Relaxed structures: Li2MgTiO4

Films of Li2MgTiO4 with (100) faces were cut to different thicknesses. Each has the bulk's composition, and bare surfaces. The in-plane lattice was held at the bulk's, and all atoms relaxed.

Li2MgTiO4 (I-4m2), relaxed in PBEsol:
{"group": "I-4m2", "cell": {"a": 4.029, "c": 8.711}, "sites": [["Li", "2a", 0, 0, 0], ["Li", "2d", 0, 0.5, 0.75], ["Mg", "2b", 0, 0, 0.5], ["O", "4e", 0, 0, 0.2578], ["O", "4f", 0, 0.5, 0.0306], ["Ti", "2c", 0, 0.5, 0.25]]}

Li2MgTiO4 (I-4m2), relaxed in r2SCAN+D3(BJ)-ATM:
{"group": "I-4m2", "cell": {"a": 4.025, "c": 8.65}, "sites": [["Li", "2a", 0, 0, 0], ["Li", "2d", 0, 0.5, 0.75], ["Mg", "2b", 0, 0, 0.5], ["O", "4e", 0, 0, 0.2579], ["O", "4f", 0, 0.5, 0.0292], ["Ti", "2c", 0, 0.5, 0.25]]}

The (100) surface of Li2MgTiO4 (I-4m2), 4.0 Å film, relaxed in HSE06:
16
Lattice="8.7975 0 0 0 4.0144 0 0 0 15.0143" pbc="T T F"
Li 2.608 0 6.287
O 8.325 0 6.325
O 2.029 2.007 6.379
Mg 8.672 2.007 6.435
O 4.652 0 6.511
Li 4.608 2.007 6.583
O 6.598 2.007 6.69
Ti 6.494 0 6.855
Ti 2.095 2.007 8.159
O 2.2 0 8.324
Li 0.209 0 8.431
O 0.253 2.007 8.503
Mg 4.274 0 8.579
O 6.428 0 8.635
O 3.926 2.007 8.689
Li 7.007 2.007 8.727

The (100) surface of Li2MgTiO4 (I-4m2), 4.0 Å film, relaxed in PBEsol:
16
Lattice="8.7112 0 0 0 4.0288 0 0 0 15.0143" pbc="T T F"
Li 2.549 0 6.303
O 8.277 0 6.305
O 2.034 2.014 6.383
Mg 8.603 2.014 6.425
O 4.59 0 6.506
Li 4.534 2.014 6.567
O 6.533 2.014 6.67
Ti 6.436 0 6.836
Ti 2.081 2.014 8.178
O 2.177 0 8.344
Li 0.178 0 8.447
O 0.234 2.014 8.508
Mg 4.247 0 8.589
O 6.39 0 8.631
O 3.921 2.014 8.709
Li 6.905 2.014 8.711

The (100) surface of Li2MgTiO4 (I-4m2), 4.0 Å film, relaxed in r2SCAN:
16
Lattice="8.7196 0 0 0 4.0325 0 0 0 15.0143" pbc="T T F"
Li 2.552 0 6.294
O 8.29 0 6.312
O 2.031 2.016 6.391
Mg 8.612 2.016 6.43
O 4.591 0 6.507
Li 4.536 2.016 6.557
O 6.543 2.016 6.662
Ti 6.444 0 6.829
Ti 2.084 2.016 8.185
O 2.183 0 8.352
Li 0.176 0 8.457
O 0.231 2.016 8.508
Mg 4.252 0 8.585
O 6.391 0 8.624
O 3.93 2.016 8.702
Li 6.911 2.016 8.721

The (100) surface of Li2MgTiO4 (I-4m2), 4.0 Å film, relaxed in r2SCAN+D3(BJ)-ATM:
16
Lattice="8.6503 0 0 0 4.0251 0 0 0 15.0143" pbc="T T F"
Li 2.519 0 6.309
O 8.241 0 6.295
O 2.034 2.013 6.406
Mg 8.555 2.013 6.423
O 4.543 0 6.507
Li 4.476 2.013 6.547
O 6.489 2.013 6.642
Ti 6.395 0 6.812
Ti 2.07 2.013 8.203
O 2.164 0 8.372
Li 0.151 0 8.468
O 0.218 2.013 8.507
Mg 4.23 0 8.591
O 6.359 0 8.608
O 3.916 2.013 8.719
Li 6.844 2.013 8.706

The (100) surface of Li2MgTiO4 (I-4m2), 6.0 Å film, relaxed in HSE06:
24
Lattice="8.7975 0 0 0 4.0144 0 0 0 17.0286" pbc="T T F"
O 8.426 0 6.215
O 4.764 0 6.425
Li 2.218 0 6.46
Mg 0.023 2.007 6.465
Li 4.318 2.007 6.512
O 6.696 2.007 6.548
Ti 6.57 0 6.63
O 2.044 2.007 6.583
Li 0.146 0 8.514
O 2.239 0 8.514
Mg 4.336 0 8.514
O 6.579 0 8.514
O 0.151 2.007 8.514
Ti 2.167 2.007 8.514
O 4.085 2.007 8.514
Li 6.952 2.007 8.514
Ti 6.57 0 10.398
O 2.044 2.007 10.446
Li 4.318 2.007 10.516
O 6.696 2.007 10.481
Li 2.218 0 10.568
O 4.764 0 10.604
Mg 0.023 2.007 10.563
O 8.426 0 10.814

The (100) surface of Li2MgTiO4 (I-4m2), 6.0 Å film, relaxed in PBEsol:
24
Lattice="8.7112 0 0 0 4.0288 0 0 0 17.0286" pbc="T T F"
O 8.342 0 6.202
Li 2.29 0 6.447
O 4.665 0 6.415
Mg 0.028 2.014 6.459
Li 4.269 2.014 6.504
O 6.6 2.014 6.535
Ti 6.49 0 6.623
O 2.049 2.014 6.573
Li 0.148 0 8.514
O 2.219 0 8.514
Mg 4.295 0 8.514
O 6.5 0 8.514
O 0.135 2.014 8.514
Ti 2.154 2.014 8.514
O 4.081 2.014 8.514
Li 6.826 2.014 8.514
Ti 6.49 0 10.405
O 2.049 2.014 10.456
Li 4.269 2.014 10.524
O 6.6 2.014 10.494
Li 2.29 0 10.582
O 4.665 0 10.613
Mg 0.028 2.014 10.57
O 8.342 0 10.827

The (100) surface of Li2MgTiO4 (I-4m2), 6.0 Å film, relaxed in r2SCAN:
24
Lattice="8.7196 0 0 0 4.0325 0 0 0 17.0286" pbc="T T F"
O 8.363 0 6.217
Li 2.269 0 6.438
O 4.675 0 6.418
Mg 0.03 2.016 6.463
Li 4.259 2.016 6.498
O 6.62 2.016 6.533
Ti 6.5 0 6.619
O 2.049 2.016 6.571
Li 0.147 0 8.514
O 2.224 0 8.514
Mg 4.299 0 8.514
O 6.502 0 8.514
O 0.135 2.016 8.514
Ti 2.157 2.016 8.514
O 4.084 2.016 8.514
Li 6.839 2.016 8.514
Ti 6.5 0 10.41
O 2.049 2.016 10.458
Li 4.259 2.016 10.53
O 6.62 2.016 10.496
Li 2.269 0 10.591
O 4.675 0 10.611
Mg 0.03 2.016 10.565
O 8.363 0 10.812

The (100) surface of Li2MgTiO4 (I-4m2), 6.0 Å film, relaxed in r2SCAN+D3(BJ)-ATM:
24
Lattice="8.6503 0 0 0 4.0251 0 0 0 17.0286" pbc="T T F"
O 8.301 0 6.214
Li 2.282 0 6.437
O 4.618 0 6.416
Mg 0.034 2.013 6.463
Li 4.218 2.013 6.501
O 6.558 2.013 6.531
Ti 6.442 0 6.617
O 2.046 2.013 6.571
Li 0.141 0 8.514
O 2.204 0 8.514
Mg 4.266 0 8.514
O 6.447 0 8.514
O 0.129 2.013 8.514
Ti 2.141 2.013 8.514
O 4.067 2.013 8.514
Li 6.759 2.013 8.514
Ti 6.442 0 10.411
O 2.046 2.013 10.458
Li 4.218 2.013 10.528
O 6.558 2.013 10.498
Li 2.282 0 10.592
O 4.618 0 10.613
Mg 0.034 2.013 10.565
O 8.301 0 10.814

The (100) surface of Li2MgTiO4 (I-4m2), 8.1 Å film, relaxed in HSE06:
32
Lattice="8.7975 0 0 0 4.0144 0 0 0 19.0429" pbc="T T F"
O 8.335 0 6.197
Li 2.607 0 6.311
O 4.676 0 6.4
Mg 8.714 2.007 6.432
O 2.03 2.007 6.465
Li 4.586 2.007 6.513
O 6.608 2.007 6.574
Ti 6.518 0 6.693
Ti 2.15 2.007 8.252
O 2.247 0 8.432
Mg 4.361 0 8.539
O 6.487 0 8.507
O 0.212 2.007 8.476
O 4.051 2.007 8.479
Li 0.045 0 8.576
Li 6.754 2.007 8.594
Li 2.355 0 10.448
O 2.088 2.007 10.535
Li 4.443 2.007 10.467
Mg 8.76 2.007 10.504
O 4.611 0 10.567
O 8.45 0 10.564
O 6.646 2.007 10.611
Ti 6.549 0 10.791
Ti 2.119 2.007 12.349
Li 0.187 0 12.53
O 2.209 0 12.469
Mg 4.316 0 12.611
O 6.429 0 12.578
O 0.277 2.007 12.643
Li 7.005 2.007 12.731
O 3.936 2.007 12.846

The (100) surface of Li2MgTiO4 (I-4m2), 8.1 Å film, relaxed in PBEsol:
32
Lattice="8.7112 0 0 0 4.0288 0 0 0 19.0429" pbc="T T F"
O 8.291 0 6.191
Li 2.541 0 6.316
O 4.611 0 6.397
Mg 8.64 2.014 6.419
O 2.034 2.014 6.453
Li 4.512 2.014 6.492
O 6.543 2.014 6.553
Ti 6.458 0 6.685
Ti 2.138 2.014 8.256
O 2.22 0 8.429
Mg 4.323 0 8.54
O 6.441 0 8.508
O 0.201 2.014 8.472
O 4.045 2.014 8.487
Li 0.039 0 8.551
Li 6.653 2.014 8.585
Li 2.297 0 10.458
O 2.086 2.014 10.535
Li 4.394 2.014 10.492
Mg 8.678 2.014 10.503
O 4.557 0 10.571
O 8.401 0 10.556
O 6.575 2.014 10.614
Ti 6.493 0 10.787
Ti 2.103 2.014 12.358
O 2.187 0 12.49
Li 0.156 0 12.551
Mg 4.285 0 12.624
O 6.39 0 12.59
O 0.256 2.014 12.646
Li 6.897 2.014 12.727
O 3.936 2.014 12.851

The (100) surface of Li2MgTiO4 (I-4m2), 8.1 Å film, relaxed in r2SCAN:
32
Lattice="8.7196 0 0 0 4.0325 0 0 0 19.0429" pbc="T T F"
O 8.303 0 6.197
Li 2.545 0 6.302
O 4.613 0 6.396
Mg 8.65 2.016 6.422
O 2.032 2.016 6.456
Li 4.512 2.016 6.488
O 6.553 2.016 6.548
Ti 6.465 0 6.676
Ti 2.139 2.016 8.259
O 2.227 0 8.435
Mg 4.326 0 8.539
O 6.441 0 8.501
O 0.197 2.016 8.472
O 4.05 2.016 8.484
Li 0.038 0 8.559
Li 6.666 2.016 8.584
Li 2.306 0 10.459
O 2.081 2.016 10.541
Li 4.398 2.016 10.484
Mg 8.686 2.016 10.504
O 4.557 0 10.57
O 8.41 0 10.559
O 6.586 2.016 10.607
Ti 6.499 0 10.784
Ti 2.105 2.016 12.367
O 2.193 0 12.495
Li 0.152 0 12.554
Mg 4.29 0 12.621
O 6.392 0 12.587
O 0.253 2.016 12.647
Li 6.905 2.016 12.741
O 3.943 2.016 12.846

The (100) surface of Li2MgTiO4 (I-4m2), 8.1 Å film, relaxed in r2SCAN+D3(BJ)-ATM:
32
Lattice="8.6503 0 0 0 4.0251 0 0 0 19.0429" pbc="T T F"
O 8.253 0 6.195
Li 2.513 0 6.312
O 4.567 0 6.401
Mg 8.589 2.013 6.422
O 2.031 2.013 6.464
Li 4.456 2.013 6.491
O 6.5 2.013 6.544
Ti 6.414 0 6.674
Ti 2.126 2.013 8.268
O 2.206 0 8.443
Mg 4.295 0 8.544
O 6.398 0 8.501
O 0.19 2.013 8.472
O 4.034 2.013 8.491
Li 0.033 0 8.558
Li 6.598 2.013 8.581
Li 2.273 0 10.462
O 2.073 2.013 10.542
Li 4.358 2.013 10.484
Mg 8.62 2.013 10.499
O 4.515 0 10.571
O 8.36 0 10.551
O 6.531 2.013 10.6
Ti 6.451 0 10.774
Ti 2.089 2.013 12.369
O 2.175 0 12.499
Li 0.13 0 12.552
Mg 4.264 0 12.621
O 6.357 0 12.579
O 0.242 2.013 12.642
Li 6.838 2.013 12.731
O 3.928 2.013 12.848

The (100) surface of Li2MgTiO4 (I-4m2), 10.1 Å film, relaxed in HSE06:
40
Lattice="8.7975 0 0 0 4.0144 0 0 0 21.0572" pbc="T T F"
O 8.332 0 6.156
Li 2.508 0 6.385
O 4.702 0 6.423
Mg 8.764 2.007 6.428
O 2.03 2.007 6.53
Li 4.528 2.007 6.542
O 6.622 2.007 6.587
Ti 6.531 0 6.676
Ti 2.148 2.007 8.371
O 2.225 0 8.469
Mg 4.331 0 8.544
O 6.535 0 8.532
O 0.172 2.007 8.465
O 4.047 2.007 8.487
Li 0.119 0 8.555
Li 6.919 2.007 8.552
Li 2.081 0 10.529
O 4.715 0 10.529
Ti 6.6 0 10.529
O 8.511 0 10.529
Mg 0.051 2.007 10.529
O 2.068 2.007 10.529
Li 4.173 2.007 10.529
O 6.726 2.007 10.529
Li 0.119 0 12.502
Mg 4.331 0 12.513
O 6.535 0 12.525
Li 6.919 2.007 12.505
O 2.225 0 12.588
O 0.172 2.007 12.592
O 4.047 2.007 12.57
Ti 2.148 2.007 12.686
Ti 6.531 0 14.381
O 2.03 2.007 14.527
Li 4.528 2.007 14.515
O 6.622 2.007 14.471
O 4.702 0 14.634
Mg 8.764 2.007 14.629
Li 2.508 0 14.672
O 8.332 0 14.901

The (100) surface of Li2MgTiO4 (I-4m2), 10.1 Å film, relaxed in PBEsol:
40
Lattice="8.7112 0 0 0 4.0288 0 0 0 21.0572" pbc="T T F"
O 8.288 0 6.156
Li 2.46 0 6.384
O 4.631 0 6.408
Mg 8.689 2.014 6.42
O 2.039 2.014 6.521
Li 4.436 2.014 6.513
O 6.556 2.014 6.558
Ti 6.468 0 6.66
Ti 2.137 2.014 8.379
Li 0.111 0 8.532
O 2.203 0 8.466
Mg 4.295 0 8.533
O 6.475 0 8.523
O 0.161 2.014 8.465
O 4.047 2.014 8.487
Li 6.795 2.014 8.541
Li 2.094 0 10.529
O 4.641 0 10.529
Ti 6.537 0 10.529
O 8.446 0 10.529
Mg 0.05 2.014 10.529
O 2.069 2.014 10.529
Li 4.169 2.014 10.529
O 6.638 2.014 10.529
Li 0.111 0 12.525
Mg 4.295 0 12.525
O 6.475 0 12.534
Li 6.795 2.014 12.516
O 2.203 0 12.591
O 0.161 2.014 12.592
O 4.047 2.014 12.57
Ti 2.137 2.014 12.678
Ti 6.468 0 14.397
O 2.039 2.014 14.536
Li 4.436 2.014 14.544
O 6.556 2.014 14.499
O 4.631 0 14.649
Mg 8.689 2.014 14.637
Li 2.46 0 14.673
O 8.288 0 14.901

The (100) surface of Li2MgTiO4 (I-4m2), 10.1 Å film, relaxed in r2SCAN:
40
Lattice="8.7196 0 0 0 4.0325 0 0 0 21.0572" pbc="T T F"
O 8.301 0 6.164
Li 2.461 0 6.37
O 4.635 0 6.409
Mg 8.699 2.016 6.423
O 2.038 2.016 6.519
Li 4.435 2.016 6.509
O 6.568 2.016 6.554
Ti 6.475 0 6.653
Ti 2.14 2.016 8.379
Li 0.111 0 8.536
O 2.21 0 8.468
Mg 4.298 0 8.532
O 6.475 0 8.519
O 0.159 2.016 8.464
O 4.051 2.016 8.486
Li 6.808 2.016 8.539
Li 2.092 0 10.529
O 4.644 0 10.529
Ti 6.54 0 10.529
O 8.454 0 10.529
Mg 0.048 2.016 10.529
O 2.065 2.016 10.529
Li 4.173 2.016 10.529
O 6.65 2.016 10.529
Li 0.111 0 12.521
Mg 4.298 0 12.525
O 6.475 0 12.538
Li 6.808 2.016 12.518
O 2.21 0 12.589
O 0.159 2.016 12.593
O 4.051 2.016 12.572
Ti 2.14 2.016 12.678
Ti 6.475 0 14.404
O 2.038 2.016 14.538
Li 4.435 2.016 14.548
O 6.568 2.016 14.503
O 4.635 0 14.649
Mg 8.699 2.016 14.634
Li 2.461 0 14.687
O 8.301 0 14.893

The (100) surface of Li2MgTiO4 (I-4m2), 10.1 Å film, relaxed in r2SCAN+D3(BJ)-ATM:
40
Lattice="8.6503 0 0 0 4.0251 0 0 0 21.0572" pbc="T T F"
O 8.252 0 6.169
Li 2.435 0 6.381
O 4.587 0 6.412
Mg 8.637 2.013 6.429
O 2.038 2.013 6.529
Li 4.372 2.013 6.511
O 6.515 2.013 6.552
Ti 6.423 0 6.652
Ti 2.127 2.013 8.391
Li 0.104 0 8.54
O 2.191 0 8.476
Mg 4.268 0 8.535
O 6.427 0 8.52
O 0.153 2.013 8.469
O 4.037 2.013 8.493
Li 6.73 2.013 8.54
Li 2.086 0 10.529
O 4.596 0 10.529
Ti 6.488 0 10.529
O 8.396 0 10.529
Mg 0.046 2.013 10.529
O 2.057 2.013 10.529
Li 4.158 2.013 10.529
O 6.587 2.013 10.529
Li 0.104 0 12.517
Mg 4.268 0 12.522
O 6.427 0 12.537
Li 6.73 2.013 12.518
O 2.191 0 12.581
O 0.153 2.013 12.589
O 4.037 2.013 12.564
Ti 2.127 2.013 12.666
Ti 6.423 0 14.405
O 2.038 2.013 14.528
Li 4.372 2.013 14.546
O 6.515 2.013 14.505
O 4.587 0 14.646
Mg 8.637 2.013 14.628
Li 2.435 0 14.676
O 8.252 0 14.888
